Relaxed structures from a DFT study of the reaction Cl* + H* → HCl(g) (recombinative desorption) at neighbouring atoms of two dimers in one row (Si-Cl and Si-H) on otherwise clean Si0.5Ge0.5(001)-2×1

They can include metastable forms and reference structures, such as a clean host or a free molecule. Learned potentials proposed many of the starting structures, and made any amorphous part.

A slab (ClGe56H33Si56), relaxed in r2SCAN+rVV10 with the first 64 atoms held:
146
Lattice="15.6879 0 0 0 15.6879 0 0 0 25" pbc="T T F"
H 1.961 0.828 6.032
H 5.883 0.79 6
H 9.805 0.828 6.032
H 13.727 0.79 6
H 1.961 3.094 6.032
H 5.883 3.132 6
H 9.805 3.094 6.032
H 13.727 3.132 6
H 1.961 4.75 6.032
H 5.883 4.75 6.032
H 9.805 4.712 6
H 13.727 4.712 6
H 1.961 7.016 6.032
H 5.883 7.016 6.032
H 9.805 7.054 6
H 13.727 7.054 6
H 1.961 8.634 6
H 5.883 8.634 6
H 9.805 8.634 6
H 13.727 8.672 6.032
H 13.727 10.938 6.032
H 1.961 10.976 6
H 5.883 10.976 6
H 9.805 10.976 6
H 1.961 12.594 6.032
H 5.883 12.594 6.032
H 9.805 12.556 6
H 13.727 12.594 6.032
H 1.961 14.86 6.032
H 5.883 14.86 6.032
H 9.805 14.898 6
H 13.727 14.86 6.032
Si 1.961 1.961 7
Ge 5.883 1.961 7
Si 9.805 1.961 7
Ge 13.727 1.961 7
Si 1.961 5.883 7
Si 5.883 5.883 7
Ge 9.805 5.883 7
Ge 13.727 5.883 7
Ge 1.961 9.805 7
Ge 5.883 9.805 7
Ge 9.805 9.805 7
Si 13.727 9.805 7
Si 1.961 13.727 7
Si 5.883 13.727 7
Ge 9.805 13.727 7
Si 13.727 13.727 7
Si 0 1.961 8.387
Ge 3.922 1.961 8.387
Si 7.844 1.961 8.387
Ge 11.766 1.961 8.387
Ge 0 5.883 8.387
Si 3.922 5.883 8.387
Ge 7.844 5.883 8.387
Ge 11.766 5.883 8.387
Ge 0 9.805 8.387
Si 3.922 9.805 8.387
Si 7.844 9.805 8.387
Si 11.766 9.805 8.387
Ge 0 13.727 8.387
Ge 3.922 13.727 8.387
Si 7.844 13.727 8.387
Si 11.766 13.727 8.387
Si 7.822 0 9.729
Si 3.97 3.943 9.725
Si 7.855 11.761 9.72
Si 11.788 11.764 9.723
Ge 3.91 -0.001 9.818
Si 15.632 0.031 9.753
Ge 7.828 3.895 9.779
Si 11.836 3.924 9.775
Ge 15.644 3.89 9.787
Ge 3.907 7.845 9.763
Si 15.661 7.842 9.764
Ge 7.821 7.875 9.795
Ge 11.778 7.877 9.788
Ge 3.959 11.739 9.774
Si 15.685 11.767 9.761
Ge 11.781 15.659 9.804
Si 1.954 11.743 11.038
Si 9.82 11.763 11.015
Si 1.881 0.028 11.064
Ge 2.021 3.885 11.058
Ge 9.861 3.889 11.09
Si 1.905 7.874 11.059
Si 9.803 7.904 11.104
Si 9.75 15.666 11.066
Si 13.744 0.01 11.222
Ge 5.858 3.912 11.239
Si 13.718 3.898 11.238
Ge 13.755 7.859 11.247
Ge 5.948 11.763 11.227
Ge 13.741 11.778 11.197
Ge 5.906 15.674 11.245
Ge 5.851 7.858 11.272
Si 9.745 13.698 12.339
Si 1.962 1.931 12.42
Si 9.79 1.906 12.416
Ge 1.956 5.901 12.42
Ge 9.844 5.928 12.428
Si 1.948 9.822 12.367
Si 9.786 9.852 12.394
Ge 1.945 13.721 12.385
Si 13.719 1.955 12.605
Si 13.783 9.83 12.645
Si 13.784 13.758 12.603
Ge 5.832 1.952 12.724
Ge 13.763 5.85 12.699
Ge 5.855 5.874 12.714
Ge 5.864 9.821 12.736
Ge 5.918 13.713 12.734
Ge 11.692 13.684 13.806
Ge 0.054 1.904 13.933
Ge 11.693 2.081 13.941
Si 0.118 9.743 13.889
Ge 11.711 9.795 13.883
Si 3.741 9.903 13.93
Si 7.984 9.853 13.921
Si 8.026 13.764 13.943
Ge 7.948 1.798 14.003
Si 3.755 2.031 13.969
Ge 11.692 5.774 14.033
Ge 7.938 5.945 14.016
Si 0.11 6.011 13.996
Si 3.813 13.567 13.958
Si 0.059 13.832 13.955
Ge 3.814 5.763 14.096
Ge 10.733 0.008 14.743
Si 0.962 3.962 14.72
Si 2.877 7.861 14.689
Si 0.951 11.798 14.652
Ge 8.933 3.876 14.838
Ge 2.929 15.627 14.757
Si 8.625 7.943 15.147
Si 8.557 11.794 15.121
Ge 11.073 7.841 15.186
Ge 11.019 11.766 15.161
Si 0.639 7.908 15.343
Si 8.448 15.581 15.44
Si 11.234 3.893 15.486
Ge 3.239 11.739 15.505
Ge 0.529 15.675 15.547
Ge 3.239 3.829 15.599
H 8.039 11.782 16.519
Cl 7.841 8.004 17.073
